Relaxed point defects in BiSbO4 (P2/c)

Each is one defect in a periodic cell, named by the atoms that it adds and removes. Nearby atoms may have rearranged, and its site needn't be the most stable one. Unless it was free, the lattice is the bulk crystal's, which may come from another functional.

O in place of one Sb atom (Bi12O49Sb11, charge -4, atomic moments summing to 0.9 μB), loosely relaxed in r2SCAN:
72
Lattice="5.7484 -5.6665 -5.715 5.7484 5.6665 -5.715 4.3608 0 10.6734" pbc="T T T"
O 9.996 0.265 -8.21
Sb 11.2 -0.976 -7.267
Bi 8.639 1.654 -7.155
O 7.313 -2.127 -6.552
O 6.914 3.318 -6.337
O 12.217 0.419 -6.086
O 6.85 0.402 -5.851
O 10.157 -0.699 -5.56
O 9.756 2.093 -5.274
O 5.265 -2.435 -4.809
Sb 11.008 0.837 -4.542
Bi 7.947 4.221 -4.544
Bi 8.304 -1.737 -4.384
Sb 5.592 0.929 -4.347
O 7.191 -3.413 -3.797
O 6.878 2.261 -3.712
O 12.044 -0.469 -3.307
O 6.602 -0.415 -3.15
O 9.817 0.49 -2.945
O 6.816 5.211 -2.877
O 4.331 0.409 -2.837
O 9.349 3.448 -2.625
O 9.531 -2.229 -2.528
O 4.35 3.304 -2.351
O 3.999 -2.204 -2.208
Bi 7.876 -4.149 -1.983
Sb 10.755 -0.946 -1.799
Bi 8.072 1.748 -1.831
Sb 5.352 -0.917 -1.619
Bi 2.648 1.707 -1.475
O 12.021 -2.223 -1.081
O 6.598 -2.259 -0.982
O 14.495 -0.438 -0.87
O 6.695 3.306 -0.887
O 11.693 0.488 -0.672
O 6.375 0.472 -0.503
O 1.252 0.257 -0.44
O 9.493 -0.501 -0.263
O 4.182 -0.499 -0.023
O 9.154 -3.442 0.161
O 9.203 2.217 0.165
O 3.938 2.215 0.453
Bi 13.385 -1.47 0.801
Bi 7.821 -1.847 0.93
Sb 10.449 0.905 0.883
Bi 7.819 3.908 0.978
Sb 5.191 0.896 1.087
O 11.682 -3.573 1.534
O 11.766 2.201 1.501
O 6.533 -3.501 1.834
O 6.471 2.185 1.793
O 11.416 -0.476 2.001
O 6.131 -0.529 2.231
O 9.177 -5.208 2.367
O 9.229 0.485 2.441
O 3.948 0.469 2.653
O 8.976 3.323 2.839
O 8.998 -2.264 2.973
Sb 10.229 -0.907 3.603
Sb 10.149 4.71 3.579
Bi 7.713 -4.116 3.768
Sb 4.891 -0.95 3.787
Bi 7.592 1.732 3.803
O 6.123 -2.242 4.522
O 5.86 0.47 4.938
O 8.862 -0.247 5.025
O 3.671 -0.512 5.359
O 8.751 2.336 5.689
O 8.66 -3.388 5.801
Bi 7.167 -1.673 6.475
Sb 4.638 0.894 6.508
O 5.491 -0.656 7.57

Bi in place of one O atom (Bi13O47Sb12, charge +1), loosely relaxed in r2SCAN:
72
Lattice="5.7484 -5.6665 -5.715 5.7484 5.6665 -5.715 4.3608 0 10.6734" pbc="T T T"
O 10.202 0.324 -8.474
Sb 11.195 -1.007 -7.307
Bi 8.454 1.73 -7.264
O 7.231 3.464 -6.47
O 6.43 0.872 -6.392
O 6.916 -1.939 -6.24
O 12.152 0.421 -6.148
O 10.022 -0.545 -5.693
O 9.644 2.195 -5.268
Sb 10.96 0.961 -4.582
Bi 8.419 3.983 -4.496
Bi 5.694 -1.921 -4.371
Bi 8.786 -1.769 -4.422
Sb 5.727 1.148 -4.42
Sb 5.679 -5.06 -4.326
O 6.947 -3.648 -3.77
O 7.028 2.459 -3.73
O 11.986 -0.391 -3.401
O 9.674 0.352 -3.119
O 6.717 5.075 -3.115
O 4.05 0.422 -2.815
O 9.598 -2.296 -2.501
O 9.415 3.447 -2.517
O 4.059 -2.269 -2.262
O 4.161 3.348 -2.207
Sb 10.786 -0.891 -1.849
Bi 8.033 1.746 -1.73
Bi 8.015 -4.013 -1.614
Sb 5.456 -0.891 -1.563
Bi 2.851 1.606 -1.531
O 12.023 -2.209 -1.143
O 6.687 -2.406 -0.865
O 6.684 3.357 -0.884
O 11.694 0.557 -0.76
O 14.733 -0.641 -0.509
O 9.479 -0.429 -0.396
O 1.076 0.358 -0.226
O 6.664 0.505 -0.127
O 4.332 -0.387 0.013
O 9.215 2.346 0.092
O 9.177 -3.366 0.183
O 4.081 2.255 0.469
Bi 13.055 -1.734 0.8
Sb 10.424 0.986 0.759
Bi 7.801 -1.562 0.92
Bi 7.819 3.953 1.056
Sb 5.323 0.934 1.237
O 11.663 2.29 1.519
O 11.686 -3.437 1.629
O 6.421 -3.369 1.81
O 11.363 -0.412 1.904
O 6.435 2.359 1.956
O 9.041 0.467 2.145
O 6.24 -0.439 2.45
O 9.158 -5.221 2.483
O 9.039 -2.297 2.738
O 3.993 0.498 2.707
O 8.983 3.341 2.92
Sb 10.076 -0.771 3.389
Sb 10.183 4.669 3.623
Bi 7.588 -3.814 3.661
Bi 7.61 1.652 3.794
Sb 4.901 -0.881 3.898
O 6.09 -2.235 4.605
O 8.728 -0.611 4.836
O 5.918 0.448 5.159
O 3.634 -0.376 5.417
O 8.859 -3.619 5.708
O 8.685 2.349 5.681
Bi 7.027 -1.512 6.545
Sb 4.615 0.989 6.638
O 5.555 -0.477 7.733

Bi in place of one O atom (Bi13O47Sb12, charge +3), loosely relaxed in r2SCAN:
72
Lattice="5.7484 -5.6665 -5.715 5.7484 5.6665 -5.715 4.3608 0 10.6734" pbc="T T T"
O 10.141 0.171 -8.464
Sb 11.198 -1.08 -7.304
Bi 8.485 1.635 -7.279
O 7.182 3.285 -6.529
O 6.981 -2.271 -6.294
O 12.211 0.452 -6.219
O 6.831 0.528 -6.003
O 10.11 -0.528 -5.682
O 9.716 2.187 -5.358
Sb 11.048 0.983 -4.632
Bi 8.341 3.86 -4.575
Bi 8.747 -1.506 -4.368
Sb 5.697 -5.211 -4.328
Sb 5.671 0.976 -4.32
Bi 5.826 -2.448 -4.202
O 6.975 2.253 -3.731
O 12.034 -0.357 -3.396
O 6.707 -0.327 -3.114
O 9.726 0.388 -3.149
O 6.705 4.888 -3.118
O 4.481 0.588 -2.684
O 9.389 3.421 -2.581
O 9.606 -2.228 -2.517
O 4.358 -2.157 -2.441
O 4.085 3.315 -2.144
Sb 10.822 -0.867 -1.833
Bi 8.091 1.713 -1.758
Bi 8.101 -3.967 -1.602
Sb 5.445 -0.769 -1.53
Bi 2.746 1.651 -1.436
O 12.034 -2.225 -1.167
O 6.726 -2.155 -1.005
O 6.661 3.288 -0.863
O 11.722 0.53 -0.703
O 14.75 -0.682 -0.58
O 9.514 -0.458 -0.324
O 1.192 0.174 -0.285
O 6.465 0.512 -0.338
O 4.193 -0.387 -0.031
O 9.137 -3.405 0.176
O 9.198 2.265 0.178
O 3.843 2.256 0.541
Bi 13.084 -1.798 0.833
Sb 10.441 0.929 0.838
Bi 7.788 -1.553 0.996
Bi 7.828 3.939 1.001
Sb 5.175 0.975 1.172
O 11.671 2.254 1.532
O 11.663 -3.474 1.581
O 6.498 -3.33 1.731
O 6.403 2.317 1.844
O 11.466 -0.449 2.019
O 6.131 -0.429 2.297
O 9.211 -5.23 2.446
O 9.212 0.468 2.405
O 3.92 0.529 2.711
O 8.916 -2.172 2.927
O 8.936 3.326 2.902
Sb 10.235 -0.88 3.54
Sb 10.23 4.603 3.535
Bi 7.608 -3.941 3.651
Bi 7.539 1.714 3.731
Sb 4.852 -0.89 3.811
O 6.067 -2.255 4.46
O 5.886 0.415 5.054
O 9.157 -0.635 5.338
O 3.567 -0.337 5.309
O 8.458 -3.417 5.705
O 8.696 2.173 5.682
Bi 7.027 -1.681 6.334
Sb 4.644 0.913 6.591
O 5.57 -0.569 7.643

Bi in place of one O atom (Bi13O47Sb12, charge +5), loosely relaxed in r2SCAN:
72
Lattice="5.7484 -5.6665 -5.715 5.7484 5.6665 -5.715 4.3608 0 10.6734" pbc="T T T"
Sb 11.319 0.473 -10.092
O 10.168 0.331 -8.45
Sb 11.139 -1.049 -7.314
Bi 8.55 1.754 -7.288
O 7.023 3.289 -6.414
O 6.97 -2.236 -6.269
O 12.156 0.442 -6.252
O 6.935 0.489 -6.048
O 10.041 -0.494 -5.663
O 9.849 2.335 -5.395
Sb 11.027 1.001 -4.627
Sb 5.722 1.163 -4.624
Bi 8.292 3.879 -4.501
Bi 8.73 -1.491 -4.327
Bi 5.744 -2.138 -4.079
O 7.202 2.043 -3.828
O 6.868 -3.908 -3.676
O 12.046 -0.291 -3.35
O 6.455 4.72 -3.313
O 9.712 0.416 -3.132
O 5.249 0.35 -2.888
O 9.645 -2.233 -2.541
O 9.312 3.436 -2.518
O 4.179 -2.075 -2.29
O 4.02 3.357 -2.135
Sb 10.808 -0.846 -1.821
Bi 8.054 1.713 -1.667
Bi 8.099 -3.951 -1.626
O 6.851 -1.92 -1.399
Sb 5.314 -0.807 -1.304
Bi 2.589 1.801 -1.311
O 11.988 -2.226 -1.14
O 6.646 3.327 -0.91
O 14.597 -0.613 -0.653
O 11.725 0.546 -0.687
O 9.493 -0.399 -0.331
O 1.024 0.3 -0.257
O 6.376 0.506 -0.229
O 4.015 -0.227 0.003
O 9.193 -3.301 0.24
O 9.193 2.328 0.161
O 3.849 2.373 0.552
Bi 13.006 -1.739 0.827
Sb 10.441 0.994 0.824
Bi 7.878 -1.547 1.031
Bi 7.798 4.01 0.984
Sb 5.12 1.05 1.251
O 11.692 2.317 1.516
O 11.662 -3.428 1.641
O 6.554 -3.356 1.719
O 6.374 2.378 1.863
O 11.466 -0.378 2.009
O 6.081 -0.394 2.345
O 9.176 0.467 2.33
O 9.181 -5.224 2.437
O 3.853 0.535 2.741
O 8.91 3.332 2.849
O 8.926 -2.17 2.897
Sb 10.227 -0.853 3.488
Sb 10.152 4.626 3.55
Bi 7.593 -3.974 3.628
Bi 7.499 1.737 3.7
Sb 4.814 -0.885 3.843
O 6.021 -2.26 4.498
O 9.063 -0.392 5.108
O 5.921 0.376 5.142
O 3.582 -0.302 5.358
O 8.666 2.316 5.676
O 8.829 -3.601 5.764
Bi 6.929 -1.572 6.329
Sb 4.63 0.984 6.615
O 5.581 -0.525 7.684

Bi in place of one O atom (Bi13O47Sb12, charge -1), loosely relaxed in r2SCAN:
72
Lattice="5.7484 -5.6665 -5.715 5.7484 5.6665 -5.715 4.3608 0 10.6734" pbc="T T T"
O 10.075 0.408 -8.589
Sb 11.145 -0.871 -7.396
Bi 8.399 1.661 -7.186
O 6.846 -2.019 -6.482
O 7.158 3.49 -6.431
O 12.174 0.422 -6.128
O 6.511 0.743 -6.135
O 9.842 -0.201 -5.964
O 9.516 2.235 -5.214
Sb 10.89 1.024 -4.609
Bi 9.757 -2.071 -4.527
Bi 8.377 4.059 -4.5
Sb 5.536 -4.855 -4.413
Bi 6.834 -1.608 -4.374
Sb 5.589 1.222 -4.346
O 7.052 2.47 -3.779
O 6.915 -3.66 -3.744
O 11.903 -0.385 -3.423
O 6.589 5.167 -3.226
O 9.669 0.465 -3.048
O 3.83 0.215 -2.481
O 9.408 3.429 -2.527
O 9.498 -2.239 -2.337
O 4.08 -2.424 -2.208
O 4.149 3.405 -2.207
Sb 10.724 -0.79 -1.792
Bi 7.982 1.776 -1.763
Bi 8.062 -4.072 -1.669
Sb 5.396 -1.035 -1.641
Bi 2.659 1.707 -1.542
O 11.991 -2.102 -1.146
O 6.739 -2.518 -0.983
O 6.612 3.44 -0.942
O 11.677 0.597 -0.685
O 14.655 -0.512 -0.589
O 9.467 -0.382 -0.31
O 1.003 0.455 -0.291
O 6.8 0.481 -0.137
O 9.178 2.368 0.092
O 9.13 -3.467 0.203
O 4.729 -0.949 0.235
O 3.961 1.585 0.373
Bi 7.773 -1.671 0.847
Bi 13.004 -1.617 0.791
Sb 10.398 1.046 0.835
Bi 7.799 3.971 1.022
Sb 5.446 0.641 1.22
O 11.669 -3.435 1.49
O 11.667 2.306 1.563
O 6.362 -3.338 1.797
O 6.244 2.3 1.905
O 11.264 -0.389 1.977
O 9.023 0.59 2.243
O 9.159 -5.211 2.44
O 6.393 -0.514 2.554
O 4.088 0.365 2.709
O 8.877 -2.221 2.789
O 8.951 3.378 2.895
Sb 9.938 -0.735 3.475
Sb 10.169 4.707 3.567
Bi 7.58 -3.814 3.723
Bi 7.51 1.668 3.814
Sb 4.952 -0.97 3.936
O 6.151 -2.277 4.666
O 8.613 -0.3 4.871
O 5.844 0.494 5.059
O 3.647 -0.485 5.443
O 8.803 -3.381 5.643
O 8.622 2.469 5.661
Bi 7.384 -1.594 6.618
Sb 4.635 0.905 6.604
O 5.575 -0.531 7.673

Bi in place of one O atom (Bi13O47Sb12, charge -3), loosely relaxed in r2SCAN:
72
Lattice="5.7484 -5.6665 -5.715 5.7484 5.6665 -5.715 4.3608 0 10.6734" pbc="T T T"
O 10.052 0.361 -8.572
Sb 11.199 -0.824 -7.38
Bi 8.331 1.606 -7.152
O 7.127 3.491 -6.422
O 6.75 -1.931 -6.227
O 12.078 0.569 -6.162
O 6.388 0.834 -6.117
O 9.836 -0.342 -5.894
O 9.326 2.131 -5.122
Sb 10.78 0.964 -4.608
Bi 9.886 -2.356 -4.498
Bi 8.293 4.099 -4.486
Sb 5.526 -4.507 -4.396
Sb 5.553 1.25 -4.325
O 8.006 -3.411 -4.087
Bi 6.919 -1.5 -4.046
O 6.921 2.577 -3.738
O 11.756 -0.544 -3.57
O 6.806 5.287 -2.995
O 9.781 0.62 -2.813
O 9.327 3.464 -2.542
O 3.516 0.167 -2.398
O 9.663 -2.251 -2.325
O 4.311 3.421 -2.344
O 3.974 -2.449 -2.147
Bi 8.083 -4.112 -1.859
Sb 10.779 -0.795 -1.754
Bi 7.942 1.781 -1.754
Sb 5.154 -0.94 -1.678
Bi 2.582 1.838 -1.472
O 6.896 -2.343 -1.408
O 12.132 -2.034 -1.155
O 6.578 3.458 -0.799
O 1.041 0.54 -0.559
O 11.71 0.577 -0.621
O 14.789 -0.437 -0.508
O 9.563 -0.53 -0.196
O 7.063 0.377 -0.008
O 4.376 1.451 0.014
O 9.134 -3.502 0.12
O 9.188 2.307 0.086
O 4.857 -1.137 0.304
Bi 7.758 -1.786 0.673
Bi 13.181 -1.465 0.815
Sb 10.381 0.976 0.894
Bi 7.875 3.978 1.031
Sb 5.575 0.515 1.182
O 11.599 -3.505 1.578
O 11.618 2.262 1.612
O 6.241 -3.357 1.698
O 6.2 2.262 1.886
O 11.275 -0.403 2.105
O 9.01 0.585 2.291
O 9.056 -5.241 2.403
O 6.419 -0.579 2.601
O 4.122 0.368 2.608
O 8.866 -2.225 2.776
O 8.915 3.378 2.974
Bi 7.469 -3.767 3.65
Sb 9.885 -0.75 3.551
Sb 10.163 4.728 3.563
Sb 4.903 -0.955 3.906
Bi 7.479 1.7 3.851
O 6.036 -2.291 4.669
O 8.521 -0.292 4.891
O 5.775 0.514 5.034
O 3.571 -0.478 5.366
O 8.365 -3.396 5.598
O 8.575 2.478 5.68
Bi 7.303 -1.628 6.579
Sb 4.583 0.884 6.604
O 5.356 -0.717 7.512

Bi in place of one O atom (Bi13O47Sb12, charge +2, atomic moments summing to 0.8 μB), loosely relaxed in r2SCAN:
72
Lattice="5.7484 -5.6665 -5.715 5.7484 5.6665 -5.715 4.3608 0 10.6734" pbc="T T T"
O 10.194 0.332 -8.483
Sb 11.184 -0.995 -7.302
Bi 8.456 1.722 -7.261
O 7.231 3.445 -6.484
O 6.487 0.822 -6.352
O 6.917 -2.002 -6.228
O 12.135 0.461 -6.176
O 10.024 -0.527 -5.677
O 9.665 2.222 -5.286
Sb 10.966 0.978 -4.59
Bi 8.368 3.967 -4.49
Bi 8.771 -1.69 -4.385
Sb 5.746 1.111 -4.406
Sb 5.666 -5.086 -4.339
Bi 5.699 -1.972 -4.305
O 6.957 -3.7 -3.784
O 7.023 2.422 -3.716
O 12.001 -0.362 -3.397
O 9.679 0.362 -3.121
O 6.693 5.047 -3.12
O 4.266 0.512 -2.567
O 9.633 -2.292 -2.52
O 9.408 3.449 -2.525
O 4.083 -2.238 -2.265
O 4.11 3.389 -2.173
Sb 10.805 -0.884 -1.846
Bi 8.045 1.764 -1.729
Bi 8.034 -4.007 -1.648
Sb 5.33 -0.85 -1.473
Bi 2.799 1.691 -1.445
O 12.036 -2.218 -1.16
O 6.736 -2.242 -1.019
O 6.685 3.374 -0.884
O 11.702 0.55 -0.747
O 14.741 -0.669 -0.53
O 9.481 -0.433 -0.394
O 6.511 0.5 -0.261
O 1.074 0.347 -0.24
O 4.246 -0.393 0.099
O 9.208 2.331 0.115
O 9.179 -3.358 0.176
O 4.038 2.292 0.495
Bi 13.061 -1.742 0.802
Sb 10.422 0.964 0.77
Bi 7.825 -1.566 0.917
Bi 7.83 3.966 1.043
Sb 5.28 0.961 1.241
O 11.663 2.278 1.511
O 11.705 -3.45 1.616
O 6.459 -3.359 1.763
O 11.374 -0.427 1.922
O 6.471 2.33 1.907
O 9.055 0.442 2.173
O 6.207 -0.434 2.404
O 9.173 -5.226 2.466
O 9.022 -2.293 2.729
O 3.98 0.537 2.739
O 8.99 3.331 2.91
Sb 10.096 -0.804 3.414
Bi 7.61 -3.856 3.624
Sb 10.2 4.66 3.597
Bi 7.619 1.665 3.787
Sb 4.889 -0.874 3.876
O 6.073 -2.251 4.562
O 8.77 -0.651 4.884
O 5.931 0.418 5.147
O 3.629 -0.362 5.398
O 8.85 -3.625 5.704
O 8.672 2.286 5.723
Bi 6.976 -1.574 6.456
Sb 4.628 0.989 6.622
O 5.575 -0.486 7.707

Bi in place of one O atom (Bi13O47Sb12, charge +4, atomic moments summing to 0.8 μB), loosely relaxed in r2SCAN:
72
Lattice="5.7484 -5.6665 -5.715 5.7484 5.6665 -5.715 4.3608 0 10.6734" pbc="T T T"
Sb 11.242 0.431 -10.11
O 10.094 0.209 -8.477
Sb 11.198 -1.048 -7.321
Bi 8.436 1.638 -7.226
O 7.22 3.373 -6.522
O 7.012 -2.229 -6.262
O 12.208 0.469 -6.231
O 6.741 0.583 -6.025
O 10.092 -0.485 -5.716
O 9.708 2.226 -5.347
Sb 11.04 1.004 -4.645
Bi 8.335 3.901 -4.536
Bi 8.785 -1.502 -4.373
Sb 5.655 0.98 -4.299
Bi 5.901 -2.426 -4.158
O 6.957 2.263 -3.72
O 12.043 -0.333 -3.394
O 6.685 -0.382 -3.153
O 9.731 0.392 -3.16
O 6.655 4.991 -3.172
O 4.503 0.608 -2.644
O 9.401 3.42 -2.573
O 9.616 -2.228 -2.518
O 4.397 -2.144 -2.481
O 4.08 3.339 -2.139
Sb 10.829 -0.864 -1.836
Bi 8.104 1.719 -1.752
Bi 8.119 -3.962 -1.613
Sb 5.445 -0.771 -1.507
Bi 2.773 1.668 -1.406
O 12.014 -2.249 -1.173
O 6.732 -2.151 -1.002
O 6.688 3.329 -0.909
O 11.733 0.521 -0.691
O 14.668 -0.769 -0.636
O 9.516 -0.456 -0.333
O 6.469 0.512 -0.334
O 1.05 0.289 -0.25
O 4.18 -0.379 -0.022
O 9.155 -3.411 0.172
O 9.208 2.267 0.171
O 3.871 2.264 0.539
Bi 13.014 -1.849 0.834
Sb 10.438 0.921 0.84
Bi 7.813 -1.549 0.992
Bi 7.832 3.949 0.984
Sb 5.189 0.974 1.181
O 11.644 -3.472 1.612
O 11.67 2.24 1.552
O 6.502 -3.324 1.728
O 6.411 2.328 1.828
O 11.459 -0.453 2.031
O 6.152 -0.431 2.3
O 9.208 -5.264 2.408
O 9.191 0.437 2.392
O 3.945 0.524 2.724
O 8.915 -2.192 2.945
O 8.977 3.295 2.861
Sb 10.228 -0.896 3.545
Sb 10.216 4.613 3.517
Bi 7.583 -3.959 3.607
Bi 7.55 1.717 3.702
Sb 4.883 -0.905 3.815
O 6.091 -2.283 4.466
O 5.942 0.364 5.088
O 3.599 -0.346 5.307
O 9.208 -0.743 5.419
O 8.632 -3.604 5.712
O 8.645 2.117 5.696
Bi 7.012 -1.703 6.371
Sb 4.66 0.906 6.578
O 5.622 -0.548 7.66

Bi in place of one O atom (Bi13O47Sb12, charge -2, atomic moments summing to 0.7 μB), loosely relaxed in r2SCAN:
72
Lattice="5.7484 -5.6665 -5.715 5.7484 5.6665 -5.715 4.3608 0 10.6734" pbc="T T T"
O 10.017 0.362 -8.576
Sb 11.179 -0.797 -7.384
Bi 8.318 1.597 -7.151
O 7.121 3.508 -6.426
O 6.7 -1.956 -6.17
O 12.036 0.618 -6.196
O 6.404 0.808 -6.073
O 9.805 -0.344 -5.869
O 9.309 2.143 -5.126
Bi 10.089 -2.393 -4.561
Sb 10.763 0.975 -4.612
Bi 8.283 4.102 -4.502
Sb 5.501 -4.5 -4.377
Sb 5.536 1.277 -4.31
O 8.115 -3.36 -4.158
Bi 7.022 -1.518 -4.044
O 6.923 2.595 -3.735
O 11.745 -0.538 -3.574
O 6.772 5.315 -3.026
O 9.741 0.615 -2.826
O 9.318 3.484 -2.535
O 9.635 -2.213 -2.404
O 3.474 0.113 -2.32
O 4.29 3.434 -2.326
O 4.001 -2.506 -2.211
Bi 8.111 -4.106 -1.908
Sb 10.757 -0.789 -1.761
Sb 5.128 -0.987 -1.687
Bi 7.948 1.838 -1.735
O 6.94 -2.336 -1.482
Bi 2.586 1.829 -1.426
O 12.099 -2.045 -1.161
O 6.567 3.504 -0.779
O 11.687 0.578 -0.622
O 14.763 -0.41 -0.492
O 1.016 0.562 -0.514
O 9.566 -0.552 -0.176
O 7.048 0.31 -0.083
O 4.434 1.401 -0.012
O 9.164 -3.492 0.072
O 9.173 2.306 0.113
O 4.865 -1.186 0.281
Bi 7.777 -1.829 0.661
Bi 13.145 -1.469 0.832
Sb 10.368 0.963 0.906
Bi 7.923 4.024 1.042
Sb 5.612 0.446 1.166
O 11.618 -3.509 1.601
O 11.599 2.255 1.619
O 6.24 -3.37 1.707
O 6.252 2.206 1.86
O 11.267 -0.404 2.142
O 9.005 0.591 2.317
O 9.044 -5.218 2.395
O 6.438 -0.618 2.6
O 4.156 0.374 2.595
O 8.863 -2.218 2.768
O 8.899 3.403 2.996
Sb 9.869 -0.753 3.577
Sb 10.147 4.754 3.588
Bi 7.463 -3.768 3.659
Sb 4.909 -0.951 3.906
Bi 7.477 1.72 3.867
O 6.014 -2.302 4.679
O 8.542 -0.306 4.956
O 5.79 0.502 5.046
O 3.574 -0.457 5.359
O 8.377 -3.35 5.597
O 8.577 2.51 5.673
Bi 7.236 -1.642 6.58
Sb 4.592 0.9 6.607
O 5.323 -0.709 7.531

Bi in place of one Sb atom (Bi13O48Sb11, charge -2), loosely relaxed in r2SCAN:
72
Lattice="5.7484 -5.6665 -5.715 5.7484 5.6665 -5.715 4.3608 0 10.6734" pbc="T T T"
O 10.057 0.309 -8.307
Sb 11.19 -0.969 -7.28
Bi 8.53 1.695 -7.214
O 7.104 -2.259 -6.367
O 7.058 3.346 -6.438
O 12.192 0.465 -6.115
O 6.854 0.461 -5.925
O 10.038 -0.537 -5.677
O 9.623 2.199 -5.251
Sb 10.943 0.928 -4.596
Bi 8.155 3.993 -4.501
Bi 5.635 -4.58 -4.354
Bi 8.348 -1.655 -4.405
Sb 5.634 0.913 -4.352
O 6.896 2.241 -3.701
O 7.184 -3.219 -3.573
O 11.95 -0.45 -3.412
O 6.639 -0.438 -3.181
O 9.765 0.521 -2.977
O 6.769 5.131 -2.956
O 4.411 0.458 -2.782
O 9.357 3.455 -2.569
O 9.501 -2.203 -2.504
O 4.161 -2.258 -2.339
O 4.211 3.345 -2.269
Sb 10.743 -0.893 -1.837
Bi 8.061 -3.984 -1.741
Bi 8.055 1.728 -1.745
Sb 5.4 -0.93 -1.631
Bi 2.738 1.699 -1.494
O 12.019 -2.21 -1.18
O 6.666 -2.235 -0.947
O 6.65 3.328 -0.859
O 14.616 -0.546 -0.778
O 11.692 0.493 -0.68
O 6.398 0.466 -0.473
O 1.208 0.318 -0.409
O 9.49 -0.469 -0.279
O 4.196 -0.496 -0.054
O 9.205 -3.374 0.219
O 9.186 2.228 0.188
O 3.902 2.228 0.456
Bi 13.223 -1.672 0.753
Sb 10.452 0.918 0.884
Bi 7.813 -1.706 0.983
Bi 7.812 3.978 0.985
Sb 5.174 0.916 1.087
O 11.748 -3.472 1.508
O 11.726 2.228 1.515
O 6.416 -3.372 1.753
O 6.441 2.227 1.783
O 11.435 -0.492 2.027
O 6.139 -0.467 2.253
O 9.178 -5.208 2.368
O 9.226 0.465 2.442
O 3.932 0.488 2.647
O 8.974 3.328 2.83
O 8.959 -2.233 2.916
Sb 10.185 4.696 3.534
Sb 10.228 -0.93 3.6
Bi 7.562 -3.978 3.711
Bi 7.569 1.727 3.715
Sb 4.882 -0.895 3.807
O 6.125 -2.204 4.474
O 5.857 0.522 4.944
O 8.994 -0.444 5.155
O 3.673 -0.452 5.38
O 8.441 -3.226 5.546
O 8.729 2.238 5.671
Bi 7.281 -1.656 6.375
Sb 4.68 0.926 6.565
O 5.583 -0.543 7.64

Bi in place of one Sb atom (Bi13O48Sb11, charge -1, atomic moments summing to 0.9 μB), relaxed in r2SCAN:
72
Lattice="5.7484 -5.6665 -5.715 5.7484 5.6665 -5.715 4.3608 0 10.6734" pbc="T T T"
O 10.081 0.355 -8.363
Sb 11.174 -0.955 -7.29
Bi 8.508 1.706 -7.212
O 7.113 -2.253 -6.384
O 7.091 3.376 -6.443
O 12.169 0.468 -6.134
O 6.852 0.467 -5.928
O 9.999 -0.515 -5.702
O 9.625 2.212 -5.251
Sb 10.932 0.925 -4.595
Bi 8.21 3.969 -4.493
Bi 5.634 -4.65 -4.354
Bi 8.329 -1.667 -4.434
Sb 5.634 0.915 -4.352
O 6.899 2.241 -3.697
O 7.103 -3.28 -3.619
O 11.939 -0.451 -3.42
O 6.632 -0.451 -3.188
O 9.737 0.502 -2.998
O 6.733 5.159 -3.011
O 4.412 0.463 -2.779
O 9.374 3.449 -2.551
O 9.466 -2.216 -2.514
O 4.152 -2.254 -2.322
O 4.177 3.376 -2.265
Sb 10.721 -0.902 -1.852
Bi 8.062 -3.977 -1.729
Bi 8.048 1.718 -1.743
Sb 5.401 -0.928 -1.628
Bi 2.76 1.709 -1.493
O 12 -2.217 -1.197
O 6.673 -2.236 -0.955
O 6.656 3.359 -0.892
O 14.649 -0.518 -0.725
O 11.683 0.488 -0.697
O 6.394 0.468 -0.47
O 1.183 0.361 -0.35
O 9.482 -0.472 -0.285
O 4.192 -0.491 -0.049
O 9.199 -3.391 0.215
O 9.184 2.229 0.193
O 3.901 2.232 0.457
Bi 13.165 -1.698 0.746
Sb 10.454 0.916 0.875
Bi 7.813 -1.701 0.983
Bi 7.812 3.964 0.985
Sb 5.173 0.916 1.095
O 11.748 -3.457 1.507
O 11.727 2.231 1.513
O 6.424 -3.39 1.757
O 6.444 2.228 1.777
O 11.437 -0.488 2.022
O 6.146 -0.47 2.258
O 9.202 -5.203 2.387
O 9.23 0.467 2.438
O 3.94 0.484 2.663
O 8.951 -2.233 2.924
O 8.969 3.358 2.861
Sb 10.2 4.709 3.543
Sb 10.226 -0.927 3.597
Bi 7.564 -3.973 3.7
Bi 7.576 1.717 3.713
Sb 4.904 -0.902 3.82
O 6.16 -2.216 4.482
O 5.886 0.502 4.965
O 9 -0.455 5.162
O 3.686 -0.452 5.389
O 8.523 -3.283 5.589
O 8.727 2.239 5.668
Bi 7.299 -1.668 6.404
Sb 4.692 0.925 6.566
O 5.627 -0.517 7.669
